Relaxed structures from a DFT study of interstitial H near the interface of amorphous Al2O3 on amorphous SiO2

They can include metastable forms and reference structures, such as a clean host or a free molecule. Learned potentials proposed many of the starting structures, and made any amorphous part.

A periodic cell (Al52HO148Si35, charge +2, net moment 1 μB), relaxed in r2SCAN:
236
Lattice="11 0 0 0 11 0 0 0 24.3453" pbc="T T T"
Al 5.445 1.015 0.096
O 0.927 2.062 0.206
O 3.809 8.95 0.222
Si 7.006 7.518 0.253
O 4.179 2.201 0.425
Si 8.799 5.259 0.371
O 2.933 5.845 0.464
Al 5.956 4.9 0.586
O 2.273 10.838 0.732
Al 10.498 2.951 0.785
H 2.788 4.932 0.909
Al 0.508 0.5 0.994
O 7.591 4.417 1.129
O 5.969 6.616 1.19
Al 9.815 7.815 1.172
O 8.052 8.385 1.198
O 9.75 1.434 1.29
O 1.731 8.289 1.508
O 2.603 3.596 1.624
O 9.45 6.112 1.623
Al 3.718 10.212 1.57
O 5.157 0.232 1.709
Al 2.307 6.701 1.953
Al 4.178 2.937 2.106
O 5.37 4.177 2.065
O 10.881 3.643 2.36
Al 8.557 1.286 2.58
O 10.464 8.569 2.572
O 0.496 10.968 2.694
O 1.171 5.652 2.761
Al 7.42 9.136 2.816
O 7.525 10.877 2.757
Al 10.274 5.239 2.932
Al 5.397 6.871 2.936
O 5.808 8.537 2.949
Al 1.176 9.333 2.897
O 7.099 2.315 2.989
Al 7.091 4.164 2.979
Al 1.535 3.794 3.063
Al 5.945 0.898 3.227
O 3.616 6.663 3.202
O 3.02 9.938 3.157
O 4.41 2.029 3.591
O 8.718 4.468 3.668
O 1.652 2.12 3.819
O 6.301 5.662 3.935
O 9.519 1.409 4.046
Al 0.28 1.061 4.088
O 8.367 8.383 4.072
O 2.772 4.186 4.316
O 10.197 6.287 4.32
Al 10.171 8.023 4.311
O 0.948 8.595 4.487
Al 3.844 10.358 4.649
O 5.542 10.879 4.651
Al 3.049 5.847 4.752
Al 3.125 2.42 4.927
Al 9.105 5.218 5.317
O 10.902 3.052 5.538
O 0.218 10.956 5.531
O 2.95 0.604 5.561
Al 9.323 2.304 5.55
O 3.549 8.866 5.581
Al 6.199 5.981 5.768
Al 7.874 8.243 5.785
O 4.371 5.784 5.863
Al 1.864 8.393 5.932
O 8.006 6.414 6.033
O 8.384 3.687 6.082
O 1.964 6.641 6.052
O 6.097 7.769 6.132
O 7.968 10.048 6.097
Al 6.508 0.063 6.195
O 9.831 8.353 6.174
O 6.58 1.723 6.503
Al 9.688 10.393 6.502
Al 1.601 0.185 6.612
O 3.463 3.04 6.637
O 10.323 5.435 6.678
O 9.391 1.176 6.874
Al 4.725 8.585 6.852
O 6.068 4.627 7.016
Al 10.947 3.862 7.06
Al 7.087 3.206 7.151
O 5.595 10.048 7.247
Al 4.304 4.575 7.271
O 1.696 9.529 7.34
Al 9.771 6.865 7.575
O 1.496 4.243 7.738
Al 1.769 5.962 7.702
O 1.266 1.456 7.754
Al 2.497 2.811 8.245
O 10.164 10.423 8.238
Al 10.495 1.274 8.392
O 10.11 3.076 8.425
O 3.413 5.858 8.378
O 0.438 6.931 8.434
O 8.768 8.094 8.523
O 4.002 8.746 8.493
O 8.708 5.663 8.728
O 7.328 3.29 8.952
O 4.23 3.608 8.954
Al 2.44 9.385 8.998
Al 5.718 9.608 8.984
Al 8.95 9.675 9.27
O 7.335 10.362 9.335
Al 8.958 4.022 9.367
Al 7.734 6.973 9.391
O 6.207 7.893 9.591
O 5.071 0.13 9.697
Al 5.806 3.622 9.837
O 1.927 2.703 9.948
O 2.442 10.855 9.951
O 10.842 1.014 10.226
Al 3.711 5.313 10.152
Al 0.62 6.921 10.203
O 1.669 5.449 10.327
O 1.879 8.203 10.29
O 5.585 5.269 10.385
Al 6.679 0.632 10.511
Al 1.587 1.201 10.822
O 8.296 1.246 10.908
O 9.77 4.149 10.909
O 9.503 9.872 10.891
O 5.902 2.398 11.119
O 7.758 6.708 11.123
O 3.968 6.846 11.115
Al 4.045 10.848 11.093
Si 9.636 0.421 11.243
Al 5.84 6.96 11.194
O 10.282 7.283 11.165
Al 1.508 3.86 11.274
Si 2.935 8 11.595
O 3.302 4.123 11.685
O 3.716 9.325 11.819
O 5.811 10.916 11.937
O 3.065 0.971 12.062
Si 9.021 7.083 12.134
O 0.935 2.389 12.228
O 7.585 3.964 12.26
Si 9.153 4.299 12.401
O 0.926 5.108 12.472
Si 6.431 2.938 12.615
O 5.971 7.768 12.739
O 10.146 0.661 12.759
O 2.029 7.458 12.812
O 9.267 5.768 13.037
O 8.536 8.251 13.125
O 5.308 3.854 13.339
Si 3.71 4.001 13.28
Si 10.776 2.027 13.363
O 9.788 3.273 13.447
Si 6.084 0.224 13.507
O 6.861 1.667 13.52
Si 1.7 6.074 13.58
Si 3.224 1.094 13.703
Si 7.033 8.382 13.776
O 3.094 2.684 14.005
O 3.066 5.301 14.018
O 6.852 9.979 14.134
O 4.64 0.497 14.177
O 2.108 0.202 14.431
O 0.652 6.336 14.734
O 0.179 1.773 14.893
O 6.96 7.607 15.189
Si 1.051 0.608 15.596
O 0.188 10.344 16.047
Si 10.979 6.449 16.201
O 9.798 5.36 16.395
O 10.392 7.935 16.436
Si 6.845 7.754 16.789
O 1.832 1.202 16.856
O 7.105 9.342 17.14
O 1.162 6.178 17.247
Si 10.698 9.324 17.204
O 5.398 7.228 17.276
O 7.8 6.654 17.491
O 8.108 1.126 17.559
O 1.731 3.644 17.733
Si 8.822 5.435 17.703
O 8.163 3.938 17.923
O 3.214 8.286 17.936
O 9.431 9.925 17.979
Si 7.935 10.501 17.954
Si 1.926 2.114 18.167
Si 1.883 5.162 18.257
O 3.432 5.624 18.265
Si 4.21 7.057 18.319
O 0.769 9.104 18.378
Si 8.054 2.44 18.576
O 3.381 1.909 18.853
O 9.748 5.979 18.929
Si 2.228 8.988 18.999
O 0.844 1.583 19.28
O 6.678 2.184 19.424
O 2.764 10.434 19.419
O 7.203 10.57 19.397
O 9.222 2.376 19.728
O 1.136 5.222 19.706
O 4.658 7.188 19.893
Si 3.434 0.768 20.006
Si 6.47 0.765 20.202
Si 10.668 5.7 20.225
O 2.249 8.03 20.314
O 4.92 0.468 20.43
Si 0.913 1.349 20.893
Si 9.618 3.075 21.144
O 9.784 4.646 21.053
Si 3.593 7.542 21.07
O 2.505 1.287 21.265
O 10.894 6.861 21.301
O 0.265 10.993 21.495
O 0.069 2.515 21.615
O 7.059 0.741 21.683
O 4.225 8.743 21.938
O 3.297 6.296 22.065
O 9.868 8.997 22.237
O 8.489 2.814 22.273
Si 10.956 7.813 22.572
Si 10.326 10.455 22.694
Si 7.904 1.424 22.841
O 1.456 8.362 22.869
O 9.149 0.437 23.117
O 2.598 3.938 23.125
Si 3.499 5.245 23.233
Si 4.84 9.263 23.304
O 5.003 10.834 23.308
O 5.046 4.913 23.506
O 6.235 8.468 23.602
O 7.867 6.325 23.865
O 10.449 7.267 24.016
O 7.017 1.657 24.168
O 9.854 4.226 24.159
O 0.116 10.224 24.154
Al 2.532 2.72 24.327
Al 1.871 9.239 24.284

A periodic cell (Al52HO148Si35, net moment 1 μB), relaxed in r2SCAN:
236
Lattice="11 0 0 0 11 0 0 0 24.3453" pbc="T T T"
Al 5.41 1.06 0.047
O 1.026 2.034 0.234
Si 7.054 7.477 0.244
O 3.986 8.946 0.241
O 4.072 2.184 0.377
Si 8.818 5.228 0.396
O 3.021 6.216 0.379
Al 5.917 4.872 0.571
O 2.183 10.575 0.606
Al 0.507 0.407 0.802
Al 10.583 2.936 0.765
H 2.341 3.985 0.928
O 7.579 4.405 1.107
O 9.705 1.467 1.191
O 6.003 6.593 1.175
Al 9.819 7.8 1.191
O 8.062 8.371 1.202
Al 3.696 10.245 1.537
O 9.443 6.103 1.643
O 1.808 8.163 1.587
O 5.125 0.271 1.667
O 2.593 3.755 1.85
Al 2.349 6.508 1.95
Al 4.118 2.917 2.027
O 5.368 4.116 2.04
O 10.874 3.632 2.364
Al 8.55 1.306 2.502
O 0.508 10.921 2.548
O 10.481 8.562 2.568
O 7.507 10.893 2.7
Al 7.404 9.149 2.794
Al 1.198 9.281 2.85
O 1.132 5.644 2.888
Al 5.378 6.854 2.917
O 5.804 8.521 2.942
O 7.104 2.316 3.002
Al 7.075 4.161 2.965
Al 10.259 5.228 2.959
O 3.018 9.989 3.13
Al 5.927 0.926 3.192
Al 1.436 3.784 3.246
O 3.623 6.591 3.236
O 4.369 2.041 3.552
O 8.704 4.449 3.667
Al 0.288 0.951 3.947
O 1.615 2.078 3.895
O 6.299 5.653 3.902
O 9.565 1.431 3.955
O 8.372 8.453 4.064
O 10.136 6.32 4.315
Al 10.171 8.048 4.311
O 2.69 4.167 4.462
O 0.955 8.603 4.479
Al 3.847 10.364 4.633
O 5.542 10.906 4.624
Al 3.005 5.844 4.798
Al 3.14 2.417 4.953
Al 9.1 5.244 5.33
Al 9.367 2.439 5.397
O 10.832 3.399 5.374
O 0.233 10.952 5.456
O 2.982 0.604 5.57
O 3.533 8.883 5.571
Al 6.193 5.998 5.739
O 4.382 5.78 5.833
Al 7.861 8.274 5.771
Al 1.848 8.402 5.942
O 7.969 6.448 5.979
O 8.348 3.712 6.055
O 1.97 6.669 6.137
O 6.077 7.797 6.119
O 7.954 10.101 6.083
Al 6.481 0.093 6.185
O 9.818 8.403 6.166
Al 9.674 10.482 6.426
Al 1.594 0.212 6.571
O 6.542 1.733 6.563
O 9.479 1.295 6.72
O 3.521 3.019 6.662
O 10.27 5.54 6.714
Al 4.7 8.591 6.848
Al 10.966 3.991 7.001
O 6.083 4.657 7.011
Al 7.085 3.226 7.146
O 5.573 10.062 7.226
Al 4.324 4.606 7.264
O 1.67 9.572 7.33
Al 9.798 6.971 7.605
O 1.253 1.516 7.68
O 1.536 4.294 7.655
Al 1.825 6.007 7.853
Al 2.504 2.862 8.224
O 10.101 10.534 8.167
Al 10.492 1.369 8.314
O 3.53 5.92 8.341
O 10.118 3.168 8.354
O 0.436 7.022 8.46
O 8.736 8.168 8.505
O 3.975 8.791 8.488
O 8.693 5.746 8.746
O 7.342 3.34 8.947
O 4.242 3.655 8.962
Al 2.407 9.42 8.992
Al 5.69 9.651 8.969
Al 8.916 9.761 9.208
Al 8.964 4.096 9.329
O 7.303 10.438 9.293
Al 7.723 7.049 9.409
O 6.198 7.967 9.626
O 5.037 0.156 9.694
Al 5.814 3.683 9.834
O 1.904 2.777 9.911
O 2.405 10.896 9.939
Al 3.702 5.374 10.127
O 10.814 1.079 10.156
O 1.729 5.499 10.156
Al 0.653 6.927 10.24
O 1.878 8.252 10.296
O 5.602 5.323 10.401
Al 6.651 0.678 10.5
Al 1.566 1.283 10.783
O 9.501 9.91 10.82
O 8.275 1.268 10.906
O 9.755 4.192 10.883
O 5.898 2.429 11.097
O 7.761 6.793 11.143
O 3.986 6.909 11.114
Al 4.007 10.86 11.08
Si 9.635 0.458 11.187
Al 5.842 7.003 11.232
O 10.3 7.299 11.198
Al 1.491 3.998 11.254
Si 2.913 8.022 11.612
O 3.301 4.182 11.665
O 3.665 9.367 11.87
O 5.805 10.923 11.923
O 3.085 1.041 12.012
O 0.925 2.403 12.169
O 7.571 3.999 12.243
Si 9.033 7.112 12.16
Si 9.152 4.319 12.384
Si 6.418 2.969 12.598
O 0.889 4.99 12.593
O 10.169 0.658 12.7
O 1.984 7.409 12.763
O 5.989 7.755 12.823
O 9.238 5.779 13.048
O 8.552 8.27 13.179
Si 10.775 2.043 13.298
O 5.284 3.865 13.328
Si 3.682 4.037 13.262
O 9.721 3.23 13.402
Si 6.061 0.245 13.491
O 6.834 1.69 13.504
Si 1.642 6.01 13.556
Si 3.203 1.121 13.65
Si 7.052 8.409 13.84
O 3.071 2.702 13.982
O 3.07 5.33 14.027
O 6.835 10.014 14.149
O 4.609 0.512 14.152
O 2.062 0.186 14.305
O 0.163 1.775 14.838
O 0.711 6.434 14.784
O 7.018 7.715 15.307
Si 1.044 0.599 15.501
O 0.154 10.392 16.066
Si 0.053 6.472 16.238
O 9.842 5.412 16.433
O 10.471 7.952 16.542
O 1.945 1.197 16.684
Si 6.889 7.76 16.915
O 1.19 6.095 17.305
O 5.467 7.105 17.344
Si 10.738 9.371 17.256
O 7.09 9.333 17.398
O 8.192 1.103 17.593
O 7.896 6.691 17.599
O 1.574 3.537 17.741
Si 8.907 5.449 17.762
O 3.127 7.914 17.819
O 8.257 3.942 17.903
Si 1.833 1.99 18.067
O 9.469 9.903 18.087
Si 7.983 10.523 18.12
O 3.483 5.364 18.245
Si 1.889 5.029 18.273
Si 4.224 6.823 18.306
O 0.879 9.21 18.376
Si 8.068 2.459 18.55
O 3.224 1.85 18.883
Si 2.361 8.872 18.85
O 3.232 10.222 18.897
O 0.69 1.254 18.988
O 9.809 5.889 19.045
O 6.568 2.277 19.171
O 7.303 10.768 19.591
Si 3.421 0.529 19.803
O 9.115 2.354 19.813
O 1.21 5.126 19.75
O 4.616 7.052 19.879
Si 6.396 1.002 20.173
Si 10.754 5.578 20.326
O 2.324 8.125 20.294
O 4.889 0.522 20.385
Si 0.741 1.011 20.61
O 2.253 0.525 20.946
Si 3.595 7.478 21.081
Si 9.804 2.921 21.179
O 9.878 4.508 21.163
O 10.657 0.014 21.251
O 0.36 2.44 21.272
O 0.05 6.702 21.416
O 6.806 1.52 21.624
O 3.249 6.231 22.042
O 4.289 8.66 21.951
O 9.842 8.789 22.133
O 9.036 2.415 22.511
Si 0.013 7.768 22.605
Si 9.948 10.331 22.554
Si 7.829 1.383 22.843
O 8.459 10.897 22.823
O 1.483 8.403 22.852
Si 4.969 9.234 23.271
O 5.179 10.8 23.254
Si 3.415 5.353 23.401
O 2.434 4.074 23.463
O 4.976 4.888 23.514
O 6.337 8.404 23.534
Al 2.558 2.333 23.602
O 7.947 6.315 23.857
O 10.756 10.405 23.949
O 10.555 7.292 24.081
O 7.002 1.715 24.193
O 9.911 4.247 24.187
Al 2.162 8.868 24.331

A periodic cell (Al52HO148Si35, net moment 1 μB), relaxed in r2SCAN:
236
Lattice="11 0 0 0 11 0 0 0 24.3453" pbc="T T T"
Al 2.343 8.554 0.015
O 4.026 2.175 0.102
O 0.894 1.949 0.168
O 2.887 6.461 0.191
Si 7.039 7.428 0.278
O 4.146 8.901 0.323
Si 8.75 5.157 0.49
O 2.268 10.424 0.549
Al 5.846 4.86 0.592
Al 0.687 0.255 0.731
Al 10.444 2.808 0.81
O 9.463 1.461 1.193
O 7.466 4.389 1.246
O 5.945 6.574 1.211
Al 9.814 7.766 1.216
O 8.044 8.321 1.239
Al 3.732 10.216 1.554
O 4.973 0.565 1.683
O 2.59 3.282 1.735
O 9.452 6.052 1.677
O 1.875 8.124 1.68
Al 2.371 6.455 1.902
Al 4.092 2.408 1.97
O 5.125 3.987 2.022
O 10.894 3.501 2.375
O 0.551 10.907 2.506
Al 8.49 1.283 2.577
H 4.551 4.526 2.611
O 10.513 8.52 2.584
O 1.199 5.487 2.73
O 7.41 10.888 2.735
Al 7.417 9.138 2.832
Al 10.357 5.147 2.948
Al 1.223 9.257 2.88
Al 5.408 6.885 2.963
O 5.799 8.549 2.971
O 7.075 2.33 3.11
Al 1.533 3.632 3.119
Al 7.203 4.137 3.093
O 3.673 6.446 3.174
O 3.055 9.994 3.156
Al 5.923 0.931 3.329
O 4.388 1.982 3.68
O 8.814 4.404 3.691
Al 0.278 0.891 3.949
O 6.291 5.565 3.86
O 9.552 1.369 3.997
O 1.606 2.007 3.978
O 8.404 8.409 4.068
O 10.27 6.249 4.315
Al 10.21 7.983 4.33
O 2.719 4.108 4.39
O 0.983 8.575 4.507
Al 3.857 10.331 4.692
O 5.558 10.844 4.696
Al 3.013 5.769 4.807
Al 3.131 2.376 5.004
Al 9.376 2.381 5.449
O 10.803 3.382 5.438
Al 9.205 5.174 5.35
O 0.228 10.906 5.472
O 2.995 0.559 5.636
O 3.568 8.824 5.601
O 4.41 5.699 5.811
Al 6.226 5.924 5.756
Al 7.891 8.204 5.782
O 7.997 6.366 5.891
O 8.33 3.664 6.046
Al 1.88 8.353 5.972
O 1.993 6.611 6.143
O 7.981 10.037 6.101
Al 6.514 0.035 6.244
O 6.107 7.717 6.151
O 9.831 8.321 6.189
Al 9.689 10.437 6.46
Al 1.586 0.175 6.6
O 6.552 1.676 6.624
O 3.514 3.004 6.687
O 9.479 1.244 6.771
O 10.294 5.51 6.766
Al 4.73 8.523 6.894
O 6.101 4.62 7.05
Al 10.982 3.954 7.06
Al 7.098 3.181 7.175
Al 4.341 4.57 7.286
O 5.618 9.984 7.267
O 1.681 9.532 7.353
Al 9.839 6.95 7.649
O 1.253 1.487 7.708
O 1.552 4.265 7.702
Al 1.851 5.977 7.878
O 10.127 10.487 8.202
Al 2.517 2.828 8.258
O 3.563 5.901 8.347
Al 10.501 1.329 8.355
O 10.12 3.13 8.394
O 0.471 7.001 8.488
O 8.766 8.138 8.544
O 3.991 8.767 8.528
O 8.699 5.715 8.757
O 7.356 3.307 8.977
O 4.252 3.63 8.986
Al 2.423 9.402 9.016
Al 5.709 9.622 9.01
Al 8.937 9.73 9.253
O 7.325 10.412 9.332
Al 8.971 4.071 9.359
Al 7.735 7.017 9.425
O 6.215 7.941 9.65
O 5.058 0.141 9.714
O 1.92 2.752 9.943
Al 5.826 3.663 9.853
O 2.423 10.879 9.968
Al 3.725 5.361 10.145
O 10.83 1.053 10.193
O 1.765 5.481 10.172
Al 0.686 6.907 10.267
O 1.899 8.239 10.327
O 5.619 5.306 10.418
Al 6.67 0.668 10.521
Al 1.581 1.261 10.817
O 8.292 1.254 10.941
O 9.774 4.185 10.906
O 9.517 9.892 10.865
O 5.911 2.422 11.126
O 4.008 6.894 11.139
Al 4.026 10.85 11.102
Si 9.649 0.441 11.228
O 7.783 6.768 11.16
Al 5.862 6.987 11.249
O 10.325 7.281 11.209
Al 1.517 3.981 11.276
Si 2.939 8.012 11.637
O 3.323 4.17 11.691
O 3.692 9.355 11.897
O 5.819 10.926 11.946
O 3.1 1.023 12.045
O 0.943 2.394 12.197
Si 9.056 7.101 12.169
O 7.588 4 12.258
Si 9.169 4.316 12.404
Si 6.434 2.975 12.62
O 0.906 4.986 12.601
O 10.186 0.653 12.74
O 2.007 7.402 12.788
O 6.015 7.769 12.823
O 9.259 5.776 13.07
O 8.583 8.273 13.173
Si 10.792 2.045 13.325
Si 3.703 4.037 13.288
O 9.733 3.227 13.424
O 5.307 3.877 13.352
Si 6.087 0.253 13.51
O 6.853 1.7 13.529
Si 1.652 6.004 13.572
Si 3.233 1.118 13.681
Si 7.085 8.423 13.829
O 3.103 2.699 14.008
O 3.076 5.323 14.053
O 4.638 0.507 14.183
O 6.88 10.026 14.151
O 2.096 0.199 14.362
O 0.703 6.431 14.785
O 0.192 1.803 14.864
O 7.052 7.731 15.293
Si 1.076 0.64 15.543
O 0.187 10.431 16.096
Si 0.019 6.52 16.223
O 9.803 5.468 16.432
O 10.426 8.004 16.482
O 1.954 1.256 16.732
Si 6.865 7.821 16.888
Si 10.703 9.397 17.241
O 1.153 6.189 17.312
O 5.416 7.196 17.266
O 7.048 9.401 17.355
O 8.159 1.169 17.559
O 7.838 6.75 17.613
O 1.61 3.626 17.728
Si 8.869 5.522 17.761
O 3.12 8.095 17.819
O 8.222 4.013 17.907
O 9.428 9.957 18.038
Si 1.871 2.087 18.095
Si 7.952 10.584 18.074
Si 1.861 5.125 18.276
O 3.442 5.519 18.269
Si 4.198 6.969 18.27
O 0.783 9.178 18.406
Si 8.041 2.518 18.529
O 3.275 1.97 18.897
Si 2.283 8.964 18.878
O 9.782 5.997 19.023
O 3.017 10.38 19.005
O 0.758 1.365 19.067
O 6.545 2.321 19.157
O 7.302 10.813 19.559
O 1.153 5.177 19.739
O 9.1 2.404 19.782
O 4.652 7.224 19.825
Si 3.4 0.673 19.864
Si 6.386 1.033 20.144
O 4.893 0.51 20.349
Si 10.705 5.657 20.312
O 2.309 8.183 20.301
Si 0.788 1.19 20.699
Si 3.611 7.552 21.033
O 2.334 0.848 21.095
Si 9.748 3.022 21.148
O 9.765 4.61 21.114
O 10.77 0.122 21.331
O 0.31 2.606 21.295
O 0.037 6.745 21.424
O 6.766 1.544 21.603
O 3.284 6.244 21.902
O 4.264 8.667 22.013
O 9.88 8.863 22.083
O 8.976 2.506 22.465
Si 0.002 7.814 22.614
Si 9.971 10.392 22.555
Si 7.817 1.441 22.806
O 8.475 10.97 22.767
O 1.482 8.395 22.901
O 2.322 4.205 23.289
Si 3.337 5.442 23.299
Si 5.046 9.19 23.294
O 5.279 10.744 23.258
O 6.397 8.322 23.489
O 4.865 4.949 23.572
O 7.881 6.21 23.924
O 10.694 10.398 23.988
O 6.963 1.802 24.133
O 10.483 7.313 24.064
Al 5.395 1.111 24.248
Al 2.391 2.871 24.336
O 9.805 4.157 24.265

A periodic cell (Al52HO148Si35, charge -1), relaxed in r2SCAN:
236
Lattice="11 0 0 0 11 0 0 0 24.3453" pbc="T T T"
Al 5.353 0.996 0.144
Si 7.166 7.5 0.124
Al 2.423 8.337 0.056
Al 2.549 2.94 0.18
O 2.905 6.345 0.187
Si 8.923 5.159 0.257
O 4.21 8.745 0.316
O 1.106 1.97 0.398
O 4.158 2.24 0.547
Al 6.023 4.895 0.455
O 2.328 10.262 0.62
Al 0.854 0.233 0.75
O 7.648 4.275 0.729
Al 10.561 2.847 0.809
O 5.973 6.648 0.827
O 9.51 1.545 1.155
Al 9.841 7.712 1.216
O 8.116 8.329 1.214
O 9.557 5.977 1.567
Al 3.796 10.007 1.594
O 5.115 0.167 1.732
O 1.977 7.981 1.743
O 2.694 3.78 1.785
O 5.468 4.313 2.033
Al 2.481 6.287 1.969
Al 4.259 3.079 2.199
O 10.957 3.56 2.377
Al 8.487 1.3 2.501
H 7.273 5.918 2.496
O 0.591 10.87 2.503
O 10.552 8.487 2.561
Al 7.415 9.068 2.806
Al 1.266 9.194 2.845
O 7.481 10.843 2.753
Al 5.68 6.511 2.893
O 7.059 2.331 2.989
Al 10.323 5.153 2.955
O 1.208 5.562 2.958
O 5.907 8.255 3.01
Al 7.125 4.264 3.058
Al 5.927 0.891 3.226
Al 1.545 3.724 3.202
O 3.807 6.359 3.19
O 3.065 9.905 3.184
O 4.446 2.062 3.623
O 8.803 4.325 3.704
Al 0.302 0.917 3.9
O 9.565 1.378 3.935
O 1.666 2.025 3.888
O 8.429 8.455 4.095
O 6.18 5.295 4.284
O 10.123 6.283 4.29
Al 10.204 8.013 4.309
O 2.787 4.098 4.468
O 0.962 8.596 4.503
Al 3.859 10.302 4.684
O 5.542 10.857 4.657
Al 3.125 5.78 4.793
Al 3.168 2.367 4.993
Al 9.104 5.205 5.328
Al 9.366 2.4 5.375
O 10.868 3.281 5.425
O 0.23 10.936 5.444
O 2.996 0.558 5.605
O 3.543 8.815 5.609
Al 7.88 8.236 5.789
Al 6.192 5.932 5.925
O 4.35 5.815 6.018
Al 1.851 8.348 5.95
O 8.347 3.672 6.089
O 8.015 6.416 6.056
O 1.959 6.611 6.096
O 7.944 10.052 6.13
Al 6.472 0.046 6.221
O 6.121 7.742 6.238
O 9.84 8.361 6.186
Al 9.674 10.447 6.416
Al 1.58 0.174 6.571
O 6.518 1.685 6.622
O 9.454 1.252 6.719
O 3.504 2.977 6.721
O 10.292 5.478 6.705
Al 4.698 8.513 6.886
Al 10.947 3.917 7.023
Al 7.087 3.176 7.183
O 6.061 4.611 7.189
O 5.536 10.019 7.247
O 1.665 9.53 7.34
Al 4.286 4.566 7.357
Al 9.77 6.914 7.573
O 1.24 1.454 7.715
O 1.506 4.24 7.702
Al 1.79 5.961 7.781
O 10.084 10.491 8.17
Al 10.468 1.314 8.318
Al 2.471 2.81 8.268
O 10.102 3.107 8.387
O 3.444 5.87 8.422
O 0.424 6.96 8.45
O 8.727 8.113 8.514
O 3.963 8.738 8.526
O 8.689 5.684 8.762
O 7.346 3.266 8.999
O 4.194 3.608 9.031
Al 2.39 9.374 9.005
Al 5.666 9.608 8.985
Al 8.89 9.714 9.198
O 7.277 10.4 9.305
Al 8.959 4.04 9.36
Al 7.717 6.995 9.414
O 6.19 7.92 9.641
O 5.005 0.104 9.725
Al 5.798 3.651 9.843
O 1.869 2.723 9.96
O 2.379 10.841 9.979
O 10.781 1.023 10.179
Al 3.64 5.315 10.182
Al 0.636 6.868 10.223
O 1.679 5.438 10.268
O 1.856 8.2 10.307
O 5.568 5.28 10.431
Al 6.619 0.64 10.513
Al 1.529 1.225 10.813
O 9.47 9.851 10.816
O 8.241 1.208 10.948
O 9.756 4.136 10.915
O 5.868 2.398 11.118
O 7.748 6.729 11.149
Al 3.975 10.808 11.115
Si 9.602 0.394 11.202
O 3.962 6.861 11.154
Al 5.82 6.96 11.233
O 10.29 7.235 11.193
Al 1.447 3.939 11.315
Si 2.876 7.968 11.633
O 3.267 4.13 11.718
O 3.623 9.315 11.91
O 5.771 10.895 11.945
O 3.057 0.984 12.065
O 0.89 2.329 12.212
O 7.548 3.974 12.247
Si 9.025 7.058 12.152
Si 9.133 4.271 12.406
Si 6.391 2.951 12.608
O 10.133 0.585 12.722
O 0.858 4.886 12.698
O 1.94 7.346 12.777
O 5.993 7.748 12.81
O 9.223 5.736 13.064
O 8.564 8.242 13.148
Si 10.727 1.974 13.323
Si 3.663 4.014 13.307
O 9.668 3.16 13.421
O 5.27 3.85 13.355
Si 6.056 0.228 13.503
O 6.815 1.677 13.519
Si 1.606 5.962 13.597
Si 3.203 1.093 13.698
Si 7.07 8.401 13.808
O 3.071 2.673 14.03
O 3.049 5.306 14.075
O 6.864 10.005 14.133
O 4.613 0.481 14.19
O 2.083 0.188 14.419
O 0.666 6.422 14.808
O 0.105 1.721 14.866
O 7.06 7.719 15.278
Si 1.042 0.625 15.583
Si 10.974 6.532 16.24
O 0.23 10.377 16.16
O 9.802 5.438 16.49
O 10.321 8 16.463
O 1.862 1.315 16.767
Si 6.874 7.835 16.872
O 5.407 7.259 17.242
O 1.131 6.303 17.334
Si 10.677 9.348 17.276
O 7.082 9.415 17.327
O 8.15 1.19 17.614
O 1.71 3.747 17.625
O 7.812 6.741 17.611
Si 8.854 5.529 17.812
O 3.197 8.28 17.884
O 8.204 4.022 17.998
Si 1.885 2.221 18.082
O 9.438 9.982 18.07
Si 7.956 10.592 18.094
Si 1.859 5.222 18.264
O 3.422 5.656 18.273
Si 4.217 7.081 18.288
O 0.722 9 18.439
Si 8.018 2.519 18.613
O 3.312 2.013 18.823
Si 2.226 8.988 18.957
O 0.752 1.707 19.143
O 9.765 6.063 19.051
O 2.688 10.503 19.149
O 6.528 2.296 19.242
O 7.289 10.775 19.57
O 1.118 5.163 19.713
O 4.714 7.247 19.833
Si 3.346 0.772 19.873
O 9.062 2.399 19.868
O 4.843 0.411 20.218
Si 6.343 0.963 20.173
Si 10.697 5.687 20.331
O 2.353 8.135 20.325
Si 0.798 1.357 20.746
O 2.376 1.161 21.129
O 9.725 4.653 21.102
Si 3.671 7.526 21.061
O 10.932 0.072 21.157
Si 9.608 3.078 21.256
O 0.075 6.742 21.459
O 0.12 2.572 21.555
O 6.636 1.361 21.678
O 3.345 6.194 21.899
O 4.371 8.617 22.013
O 10.017 8.914 22.093
O 8.639 2.726 22.489
Si 10.133 10.473 22.457
O 8.659 0.104 22.625
Si 0.126 7.854 22.624
Si 7.75 1.415 22.839
O 1.64 8.362 22.874
O 2.441 4.072 23.26
Si 3.413 5.349 23.279
Si 5.064 9.22 23.315
O 4.99 10.799 23.319
O 4.92 4.809 23.509
O 6.557 8.585 23.455
O 8.171 6.399 23.769
O 10.885 10.603 23.852
O 10.113 4.209 24.14
O 10.675 7.427 24.11
O 6.956 1.546 24.225
